Relaxed structures: R-3m RbHoSe2(0001) on F-43m GaAs(111)B

4 cells of RbHoSe2(0001) on 4 of GaAs(111)B, with [2-1-10] along [10-1]; the film is strained by −4.3% and −4.3% in the plane and +2.4% along its normal. The learned potential PET-MAD placed the film on the substrate, for up to three pairs of terminations. DFT then relaxed up to 6 Å on each side of the interface, with the rest of the substrate held and the rest of the film rigid, and the same atoms of each slab alone.

The interface (28 As, 28 Ga, 12 Ho, 12 Rb and 24 Se atoms), relaxed in r2SCAN+rVV10:
104
Lattice="7.9899 0 0 -3.9949 6.9194 0 0 0 60.48" pbc="T T F"
Ga 3.992 2.481 7.111
Ga -2.154 5.673 7.111
Ga 2.153 5.671 7.107
As -0.003 0.291 7.195
As -1.746 3.308 7.193
As 1.741 3.31 7.192
As 0 6.915 7.255
Ga 0.002 0.004 9.676
Ga -1.991 3.454 9.676
Ga 1.993 3.455 9.673
Ga 0.003 6.918 9.751
As 1.993 1.155 10.54
As 6.001 1.155 10.541
As 0.002 4.604 10.54
As 3.996 4.611 10.53
Ga 1.998 1.153 12.977
Ga 5.992 1.153 12.977
Ga 0 4.613 12.977
Ga 3.995 4.613 12.977
As 0 2.307 13.793
As 3.995 2.307 13.793
As -1.998 5.766 13.793
As 1.998 5.766 13.793
Ga 0 2.307 16.239
Ga 3.995 2.307 16.239
Ga -1.998 5.766 16.239
Ga 1.998 5.766 16.239
As 0 0 17.055
As 3.995 0 17.055
As -1.997 3.46 17.055
As 1.997 3.46 17.055
Ga 0 0 19.501
Ga 3.995 0 19.501
Ga -1.997 3.46 19.501
Ga 1.997 3.46 19.501
As 1.998 1.153 20.316
As 5.992 1.153 20.316
As 0 4.613 20.316
As 3.995 4.613 20.316
Ga 1.998 1.153 22.763
Ga 5.992 1.153 22.763
Ga 0 4.613 22.763
Ga 3.995 4.613 22.763
As 0 2.306 23.534
As 3.992 2.307 23.538
As -2 5.768 23.538
As 1.993 5.769 23.688
Ga -0.082 2.352 25.971
Ga 4.07 2.362 25.97
Ga -2.011 5.666 25.971
Ga 2.006 5.759 26.246
As 0.099 0.051 26.883
As 3.882 0.061 26.857
As 2 3.346 26.885
As 5.978 3.463 26.983
Ga 1.978 1.162 28.438
Rb 5.956 1.139 29.496
Rb -0.02 4.636 29.497
Se 3.872 2.329 31.707
Se -2.094 5.836 31.71
Se -0.026 2.306 31.754
Se 1.954 5.775 31.802
Ho 3.918 0.027 33.339
Ho 5.909 3.491 33.289
Ho 7.929 0.019 33.374
Ho 1.937 3.479 33.374
Se 1.937 1.172 35.011
Se 5.918 1.199 34.975
Se -0.092 4.629 34.975
Se 3.947 4.624 34.991
Rb -0.068 2.329 37.424
Rb 3.927 2.329 37.424
Rb -2.065 5.788 37.424
Rb 1.929 5.788 37.424
Se 3.928 0.021 39.842
Se 7.923 0.021 39.842
Se 1.931 3.481 39.842
Se 5.926 3.481 39.842
Ho 1.93 1.176 41.467
Ho 5.925 1.176 41.467
Ho -0.068 4.636 41.467
Ho 3.927 4.636 41.467
Se -0.068 2.329 43.093
Se 3.927 2.329 43.093
Se -2.066 5.789 43.093
Se 1.929 5.789 43.093
Rb 3.927 0.022 45.509
Rb 7.922 0.022 45.509
Rb 1.929 3.482 45.509
Rb 5.924 3.482 45.509
Se 1.931 1.175 47.926
Se 5.926 1.175 47.926
Se -0.067 4.634 47.926
Se 3.928 4.634 47.926
Ho -0.055 2.32 49.584
Ho 3.918 2.333 49.569
Ho -2.074 5.792 49.569
Ho 1.943 5.779 49.584
Se 3.904 0.036 51.21
Se 7.948 0.011 51.222
Se 1.955 3.47 51.222
Se 5.901 3.495 51.21
Rb 5.935 1.171 53.377
Rb -0.057 4.631 53.377

The strained slab of R-3m RbHoSe2(0001) alone (12 Ho, 12 Rb and 24 Se atoms), relaxed in r2SCAN+rVV10:
48
Lattice="7.9899 0 0 -3.9949 6.9194 0 0 0 38.4" pbc="T T F"
Rb 5.916 1.172 7.376
Rb -0.077 4.631 7.376
Se -0.05 2.31 9.485
Se 3.885 2.344 9.46
Se -2.107 5.804 9.46
Se 1.947 5.77 9.485
Ho 3.901 0.029 11.079
Ho 7.925 0.012 11.113
Ho 1.932 3.472 11.113
Ho 5.898 3.489 11.079
Se 1.921 1.172 12.725
Se 5.912 1.174 12.707
Se -0.08 4.634 12.707
Se 3.918 4.632 12.725
Rb -0.08 2.326 15.155
Rb 3.915 2.326 15.155
Rb -2.077 5.786 15.155
Rb 1.918 5.786 15.155
Se 3.917 0.019 17.573
Se 7.911 0.019 17.573
Se 1.919 3.479 17.573
Se 5.914 3.479 17.573
Ho 1.918 1.174 19.198
Ho 5.913 1.174 19.198
Ho -0.079 4.633 19.198
Ho 3.915 4.633 19.198
Se -0.08 2.327 20.823
Se 3.915 2.327 20.823
Se -2.077 5.787 20.823
Se 1.918 5.787 20.823
Rb 3.915 0.02 23.239
Rb 7.91 0.02 23.239
Rb 1.918 3.48 23.239
Rb 5.913 3.48 23.239
Se 1.919 1.172 25.657
Se 5.914 1.172 25.657
Se -0.078 4.632 25.657
Se 3.917 4.632 25.657
Ho -0.066 2.317 27.315
Ho 3.907 2.33 27.299
Ho -2.086 5.79 27.299
Ho 1.931 5.777 27.315
Se 3.892 0.033 28.941
Se 5.889 3.493 28.941
Se 7.936 0.008 28.952
Se 1.944 3.468 28.952
Rb 5.924 1.169 31.107
Rb -0.069 4.629 31.107

The interface (28 As, 28 Ga, 12 Ho, 12 Rb and 24 Se atoms), relaxed in r2SCAN+rVV10:
104
Lattice="7.9899 0 0 -3.9949 6.9194 0 0 0 64" pbc="T T F"
As -2.003 5.761 7.414
Ga -2.003 3.704 8.972
Ga -3.782 6.794 8.98
Ga -0.223 6.79 8.982
As 5.984 1.148 9.501
Ga 1.994 3.463 9.855
As 1.994 1.129 10.12
As -0.03 4.619 10.12
As 4.017 4.624 10.124
Ga 5.992 1.155 12.218
Ga 1.997 1.166 12.542
Ga 0.011 4.606 12.542
Ga 3.985 4.607 12.545
As 0 2.307 13.276
As 3.995 2.307 13.276
As -1.998 5.766 13.276
As 1.998 5.766 13.276
Ga 0 2.307 15.722
Ga 3.995 2.307 15.722
Ga -1.998 5.766 15.722
Ga 1.998 5.766 15.722
As 0 0 16.538
As 3.995 0 16.538
As -1.997 3.46 16.538
As 1.997 3.46 16.538
Ga 0 0 18.984
Ga 3.995 0 18.984
Ga -1.997 3.46 18.984
Ga 1.997 3.46 18.984
As 1.998 1.153 19.8
As 5.992 1.153 19.8
As 0 4.613 19.8
As 3.995 4.613 19.8
Ga 1.998 1.153 22.246
Ga 5.992 1.153 22.246
Ga 0 4.613 22.246
Ga 3.995 4.613 22.246
As 0 2.307 23.061
As 3.995 2.307 23.061
As -1.998 5.766 23.061
As 1.998 5.766 23.061
Ga -0.009 2.289 25.514
Ga 3.988 2.314 25.515
Ga -2.018 5.779 25.514
Ga 2.007 5.782 25.512
As 7.985 0.001 26.322
As -1.989 3.472 26.335
As 1.971 3.475 26.327
As -0.005 6.91 26.339
Ga 3.987 0.449 28.737
Ga 2.412 3.233 28.71
Ga 5.577 3.243 28.726
Ga 3.99 6.901 28.756
As 1.927 1.133 29.799
As 6.052 1.118 29.807
As 3.976 4.676 29.843
Rb 3.992 2.24 32.63
Rb -0.004 2.241 32.655
Se 1.993 1.083 35.005
Se 5.988 1.084 35.006
Se -0.007 4.573 34.992
Se 3.988 4.571 34.995
Ho 1.99 3.417 36.588
Ho 5.983 3.417 36.588
Ho -0.006 6.855 36.597
Ho 3.988 6.853 36.597
Se -0.01 2.252 38.243
Se 3.985 2.252 38.243
Se -2.005 5.714 38.254
Se 1.988 5.714 38.254
Rb 1.987 1.102 40.684
Rb 5.982 1.102 40.684
Rb -0.011 4.561 40.684
Rb 3.984 4.561 40.684
Se 1.987 3.407 43.102
Se 5.982 3.407 43.102
Se -0.011 6.866 43.102
Se 3.984 6.866 43.102
Ho -0.01 2.255 44.727
Ho 3.985 2.255 44.727
Ho -2.008 5.715 44.727
Ho 1.987 5.715 44.727
Se 1.987 1.102 46.353
Se 5.982 1.102 46.353
Se -0.01 4.562 46.353
Se 3.985 4.562 46.353
Rb 1.987 3.408 48.769
Rb 5.982 3.408 48.769
Rb -0.011 6.868 48.769
Rb 3.984 6.868 48.769
Se -0.011 2.253 51.186
Se 3.984 2.253 51.186
Se -2.008 5.713 51.186
Se 1.987 5.713 51.186
Ho 1.986 1.086 52.844
Ho 5.981 1.086 52.844
Ho -0.011 4.571 52.829
Ho 3.983 4.571 52.829
Se 1.987 3.435 54.47
Se 5.982 3.435 54.47
Se -0.007 6.84 54.482
Se 3.987 6.84 54.482
Rb -0.008 2.243 56.637
Rb 3.986 2.243 56.637
